Relaxed structures from a DFT study of the reaction GeH3* + H* → GeH2* + H2(g) (elimination from an adsorbed fragment; the group's H leaves with the other site's H) at neighbouring atoms of two dimers in one row (Si-GeH3 and Si-H) on otherwise H-covered Si(001)-2×1

They can include metastable forms and reference structures, such as a clean host or a free molecule. Learned potentials proposed many of the starting structures, and made any amorphous part.

A slab (GeH50Si112), relaxed in r2SCAN+rVV10 with the first 64 atoms held:
163
Lattice="15.3748 0 0 0 15.3748 0 0 0 25" pbc="T T F"
H 1.922 0.789 6
H 5.766 0.789 6
H 9.609 0.789 6
H 13.453 0.789 6
H 1.922 3.055 6
H 5.766 3.055 6
H 9.609 3.055 6
H 13.453 3.055 6
H 1.922 4.633 6
H 5.766 4.633 6
H 9.609 4.633 6
H 13.453 4.633 6
H 1.922 6.899 6
H 5.766 6.899 6
H 9.609 6.899 6
H 13.453 6.899 6
H 1.922 8.476 6
H 5.766 8.476 6
H 9.609 8.476 6
H 13.453 8.476 6
H 1.922 10.742 6
H 5.766 10.742 6
H 9.609 10.742 6
H 13.453 10.742 6
H 1.922 12.32 6
H 5.766 12.32 6
H 9.609 12.32 6
H 13.453 12.32 6
H 1.922 14.586 6
H 5.766 14.586 6
H 9.609 14.586 6
H 13.453 14.586 6
Si 1.922 1.922 6.968
Si 5.766 1.922 6.968
Si 9.609 1.922 6.968
Si 13.453 1.922 6.968
Si 1.922 5.766 6.968
Si 5.766 5.766 6.968
Si 9.609 5.766 6.968
Si 13.453 5.766 6.968
Si 1.922 9.609 6.968
Si 5.766 9.609 6.968
Si 9.609 9.609 6.968
Si 13.453 9.609 6.968
Si 1.922 13.453 6.968
Si 5.766 13.453 6.968
Si 9.609 13.453 6.968
Si 13.453 13.453 6.968
Si 0 1.922 8.327
Si 3.844 1.922 8.327
Si 7.687 1.922 8.327
Si 11.531 1.922 8.327
Si 0 5.766 8.327
Si 3.844 5.766 8.327
Si 7.687 5.766 8.327
Si 11.531 5.766 8.327
Si 0 9.609 8.327
Si 3.844 9.609 8.327
Si 7.687 9.609 8.327
Si 11.531 9.609 8.327
Si 0 13.453 8.327
Si 3.844 13.453 8.327
Si 7.687 13.453 8.327
Si 11.531 13.453 8.327
Si 3.876 0 9.684
Si 7.655 0 9.684
Si 11.564 0 9.684
Si 15.342 0 9.684
Si 3.877 3.844 9.684
Si 7.654 3.844 9.684
Si 11.564 3.843 9.683
Si 15.342 3.844 9.684
Si 3.876 7.687 9.684
Si 7.654 7.687 9.684
Si 11.564 7.687 9.684
Si 15.342 7.687 9.684
Si 3.877 11.531 9.684
Si 7.654 11.531 9.684
Si 11.565 11.532 9.683
Si 15.342 11.531 9.684
Si 1.922 0 10.958
Si 9.61 0 10.958
Si 1.922 3.844 10.959
Si 9.61 3.842 10.956
Si 1.922 7.687 10.959
Si 9.609 7.687 10.958
Si 1.922 11.531 10.959
Si 9.61 11.532 10.956
Si 5.765 0 11.125
Si 13.453 0 11.126
Si 5.766 3.844 11.127
Si 13.453 3.843 11.125
Si 5.765 7.687 11.126
Si 13.452 7.687 11.126
Si 5.766 11.53 11.127
Si 13.453 11.532 11.124
Si 1.922 1.922 12.274
Si 9.609 1.922 12.274
Si 1.922 5.765 12.275
Si 9.61 5.764 12.271
Si 1.922 9.609 12.275
Si 9.61 9.611 12.271
Si 1.922 13.453 12.274
Si 9.61 13.453 12.274
Si 5.765 1.922 12.527
Si 13.452 1.922 12.528
Si 5.765 5.767 12.529
Si 13.452 5.764 12.526
Si 5.764 9.608 12.53
Si 13.452 9.611 12.525
Si 5.765 13.452 12.527
Si 13.452 13.453 12.528
Si 0.109 1.922 13.767
Si 3.734 1.922 13.768
Si 7.796 1.922 13.766
Si 11.421 1.922 13.768
Si 0.107 5.763 13.766
Si 3.733 5.766 13.771
Si 7.799 5.767 13.764
Si 11.421 5.763 13.766
Si 0.107 9.61 13.765
Si 3.734 9.608 13.772
Si 7.799 9.608 13.764
Si 11.421 9.612 13.766
Si 0.109 13.452 13.768
Si 3.734 13.452 13.768
Si 7.796 13.453 13.766
Si 11.421 13.452 13.768
Si 0.717 0 14.986
Si 3.126 0 14.987
Si 8.404 0 14.986
Si 10.812 0 14.987
Si 0.716 3.844 14.988
Si 3.125 3.843 14.989
Si 8.402 3.844 14.986
Si 10.811 3.843 14.988
Si 0.709 7.687 14.983
Si 3.116 7.687 14.989
Si 8.406 7.688 14.99
Si 10.813 7.687 14.98
Si 0.717 11.53 14.987
Si 3.125 11.531 14.988
Si 8.402 11.531 14.986
Si 10.811 11.531 14.988
H 0.181 -0.001 16.38
H 3.661 0 16.381
H 7.868 0 16.38
H 11.348 0 16.381
H 0.18 3.843 16.381
H 3.66 3.843 16.383
H 7.865 3.838 16.379
H 11.347 3.845 16.382
H 0.173 7.686 16.377
H 3.633 7.687 16.388
H 11.344 7.688 16.377
H 0.18 11.529 16.381
H 3.659 11.532 16.383
H 7.864 11.535 16.379
H 11.348 11.529 16.382
H 6.037 7.717 17.189
Ge 7.564 7.69 17.208
H 8.017 6.44 17.957
H 8.06 8.916 17.97

A slab (GeH48Si112), relaxed in r2SCAN+rVV10 with the first 64 atoms held:
161
Lattice="15.3748 0 0 0 15.3748 0 0 0 25" pbc="T T F"
H 1.922 0.789 6
H 5.766 0.789 6
H 9.609 0.789 6
H 13.453 0.789 6
H 1.922 3.055 6
H 5.766 3.055 6
H 9.609 3.055 6
H 13.453 3.055 6
H 1.922 4.633 6
H 5.766 4.633 6
H 9.609 4.633 6
H 13.453 4.633 6
H 1.922 6.899 6
H 5.766 6.899 6
H 9.609 6.899 6
H 13.453 6.899 6
H 1.922 8.476 6
H 5.766 8.476 6
H 9.609 8.476 6
H 13.453 8.476 6
H 1.922 10.742 6
H 5.766 10.742 6
H 9.609 10.742 6
H 13.453 10.742 6
H 1.922 12.32 6
H 5.766 12.32 6
H 9.609 12.32 6
H 13.453 12.32 6
H 1.922 14.586 6
H 5.766 14.586 6
H 9.609 14.586 6
H 13.453 14.586 6
Si 1.922 1.922 6.968
Si 5.766 1.922 6.968
Si 9.609 1.922 6.968
Si 13.453 1.922 6.968
Si 1.922 5.766 6.968
Si 5.766 5.766 6.968
Si 9.609 5.766 6.968
Si 13.453 5.766 6.968
Si 1.922 9.609 6.968
Si 5.766 9.609 6.968
Si 9.609 9.609 6.968
Si 13.453 9.609 6.968
Si 1.922 13.453 6.968
Si 5.766 13.453 6.968
Si 9.609 13.453 6.968
Si 13.453 13.453 6.968
Si 0 1.922 8.327
Si 3.844 1.922 8.327
Si 7.687 1.922 8.327
Si 11.531 1.922 8.327
Si 0 5.766 8.327
Si 3.844 5.766 8.327
Si 7.687 5.766 8.327
Si 11.531 5.766 8.327
Si 0 9.609 8.327
Si 3.844 9.609 8.327
Si 7.687 9.609 8.327
Si 11.531 9.609 8.327
Si 0 13.453 8.327
Si 3.844 13.453 8.327
Si 7.687 13.453 8.327
Si 11.531 13.453 8.327
Si 15.334 -0.001 9.688
Si 3.878 3.847 9.692
Si 7.652 3.846 9.692
Si 15.334 3.845 9.688
Si 11.544 3.85 9.701
Si 3.873 7.68 9.676
Si 7.656 7.683 9.676
Si 11.587 7.673 9.666
Si 15.349 7.685 9.682
Si 3.873 11.538 9.676
Si 7.656 11.535 9.676
Si 11.586 11.546 9.666
Si 15.349 11.533 9.682
Si 3.878 15.372 9.692
Si 7.652 15.372 9.692
Si 11.544 15.368 9.701
Si 9.631 7.647 10.914
Si 9.631 11.572 10.914
Si 1.917 0 10.959
Si 1.917 3.843 10.959
Si 9.587 3.862 10.998
Si 1.926 7.687 10.959
Si 1.926 11.532 10.959
Si 9.587 15.357 10.999
Si 13.441 3.846 11.135
Si 5.77 3.851 11.144
Si 5.758 7.67 11.107
Si 13.464 7.681 11.121
Si 5.759 11.549 11.107
Si 13.464 11.538 11.121
Si 5.77 15.368 11.144
Si 13.441 15.372 11.135
Si 9.719 9.609 12.115
Si 1.915 1.922 12.276
Si 9.594 1.922 12.293
Si 1.913 5.765 12.275
Si 9.569 5.797 12.335
Si 1.946 9.609 12.275
Si 9.569 13.422 12.335
Si 1.913 13.453 12.275
Si 5.762 1.922 12.538
Si 13.44 1.922 12.536
Si 13.439 5.771 12.54
Si 5.753 9.609 12.454
Si 13.487 9.609 12.505
Si 13.439 13.448 12.54
Si 5.77 5.778 12.557
Si 5.77 13.44 12.557
Si 7.873 9.609 13.465
Si 11.448 9.609 13.702
Si 0.101 1.922 13.77
Si 3.727 1.922 13.771
Si 7.786 1.922 13.79
Si 11.409 1.922 13.784
Si 0.103 5.768 13.772
Si 3.725 5.765 13.767
Si 11.406 5.781 13.796
Si 0.129 9.609 13.76
Si 3.762 9.609 13.771
Si 0.103 13.45 13.773
Si 11.406 13.437 13.796
Si 3.725 13.453 13.768
Si 7.763 5.835 13.887
Si 7.763 13.383 13.887
Si 0.711 -0.001 14.99
Si 3.119 -0.001 14.99
Si 0.711 3.844 14.989
Si 3.119 3.844 14.99
Si 10.801 3.849 15.005
Si 8.39 3.852 15.024
Si 0.725 7.691 14.987
Si 3.134 7.689 14.987
Si 10.801 7.74 14.966
Si 8.4 7.892 14.972
Si 8.4 11.327 14.972
Si 0.725 11.527 14.987
Si 3.134 11.529 14.988
Si 10.801 11.478 14.966
Si 8.39 15.366 15.023
Si 10.801 15.369 15.005
H 0.176 -0.001 16.384
H 3.655 -0.001 16.384
H 7.88 0.038 16.426
H 11.34 0 16.398
H 0.176 3.844 16.383
H 3.655 3.846 16.384
H 7.88 3.805 16.426
H 11.34 3.844 16.398
H 0.19 7.701 16.38
H 3.668 7.684 16.382
H 11.344 7.793 16.357
H 11.344 11.426 16.356
H 0.19 11.516 16.381
H 3.668 11.535 16.382
H 6.12 9.61 16.598
Ge 7.659 9.609 16.58
H 8.148 9.609 18.038
